Relaxed surfaces of LiBa24Sb6I29 (C2/m)

Miller indices refer to the conventional cell with roughly a = 21.6 Å, b = 15.2 Å, c = 19.2 Å, beta = 109.9°. A slab's termination, or an adsorbate's site, needn't be the most stable one. Unless it was free, the lattice is the bulk crystal's, which may come from another functional.

A (201) slab (48 Ba, 58 I, 2 Li and 12 Sb atoms), relaxed in r2SCAN with the first 81 atoms held:
120
Lattice="15.3933 0 0 -7.6967 25.3345 0 0 0 36.2044" pbc="T T F"
Ba 2.553 7.358 12.898
Ba 12.841 7.358 12.898
Ba 7.697 7.409 12.967
Ba -2.547 24.534 13.093
Ba 2.547 24.534 13.093
Ba 7.697 24.575 13.115
I 0 9.623 13.9
I 5.091 9.633 13.906
I 10.303 9.633 13.906
I 2.596 1.545 14.089
I 7.697 1.545 14.089
I 12.797 1.545 14.089
I -2.606 18.792 14.273
I 2.606 18.792 14.273
I 7.697 18.802 14.279
Ba 0 3.849 15.064
Ba 5.15 3.891 15.086
Ba 10.244 3.891 15.086
Ba 0 21.016 15.212
Ba -5.144 21.067 15.281
Ba 5.144 21.067 15.281
I 0 14.345 15.927
I 5.084 14.323 15.925
I 10.309 14.323 15.925
Sb 2.538 5.976 16.075
Sb 7.697 6.049 16.126
Sb 12.855 5.976 16.075
I -2.543 23.108 16.267
I 2.543 23.108 16.267
I 7.697 23.153 16.289
Ba 7.697 16.339 16.917
Ba -2.557 16.42 16.958
Ba 2.557 16.42 16.958
Ba 0 8.125 17.109
Ba 5.022 8.095 17.097
Ba 10.371 8.095 17.097
I -5.161 18.639 17.931
I 5.161 18.639 17.931
I 0 18.681 17.941
I -2.518 10.505 18.102
I 2.518 10.505 18.102
Li 7.697 10.505 18.102
I 0 2.329 18.264
I 5.161 2.371 18.273
I 10.233 2.371 18.273
Ba 0 12.885 19.096
Ba 5.022 12.915 19.108
Ba 10.371 12.915 19.108
Ba 2.557 4.59 19.247
Ba 12.837 4.59 19.247
Ba 7.697 4.671 19.287
I -5.154 23.237 19.937
I 0 23.192 19.915
I 5.154 23.237 19.937
Sb -2.538 15.034 20.13
Sb 2.538 15.034 20.13
Sb 7.697 14.961 20.078
I 0 6.665 20.278
I 5.084 6.687 20.279
I 10.309 6.687 20.279
Ba -2.553 25.277 20.924
Ba 2.553 25.277 20.924
Ba 7.697 25.328 20.992
Ba -5.15 17.119 21.118
Ba 5.15 17.119 21.118
Ba 0 17.161 21.141
I 2.606 2.218 21.932
I 7.697 2.208 21.926
I 12.787 2.218 21.932
I -2.596 19.465 22.115
I 2.596 19.465 22.115
I 7.697 19.465 22.115
I 0 11.387 22.304
I 5.091 11.377 22.298
I 10.303 11.377 22.298
Ba -5.15 21.811 23.111
Ba 0 21.769 23.089
Ba 5.15 21.811 23.111
Ba 7.697 13.601 23.238
Ba -2.553 13.652 23.306
Ba 2.553 13.652 23.306
I 7.697 21.656 7.942
I -2.562 21.77 7.875
I 2.562 21.77 7.875
Ba 0 23.841 9.024
Ba -5.12 23.774 9.058
Ba 5.12 23.774 9.058
I 0 0.596 9.83
I 5.109 0.632 9.837
I 10.284 0.632 9.837
Li 0 17.257 10.054
Ba -2.375 20.233 11.05
Ba 2.375 20.233 11.05
Ba 7.697 20.383 11.178
I 0 5.301 11.797
I 5.153 5.347 11.829
I 10.24 5.347 11.829
Sb -5.109 22.304 12.073
Sb 5.109 22.304 12.073
Sb 0 22.424 12.072
Sb -2.535 23.899 24.041
Sb 2.535 23.899 24.041
Sb 7.697 24.041 24.118
I 5.155 15.659 24.336
I 10.238 15.659 24.336
I 0 15.7 24.37
Ba 2.767 0.7 25.168
Ba 12.626 0.7 25.168
Ba 7.697 0.889 25.264
I 5.079 2.964 26.005
I 10.315 2.964 26.005
I 0 20.235 26.268
I -5.158 20.295 26.291
I 5.158 20.295 26.291
Ba -2.543 22.445 27.081
Ba 2.543 22.445 27.081
Ba 7.697 22.513 27.115
I 0 24.392 28.331
I -5.103 24.453 28.31
I 5.103 24.453 28.31
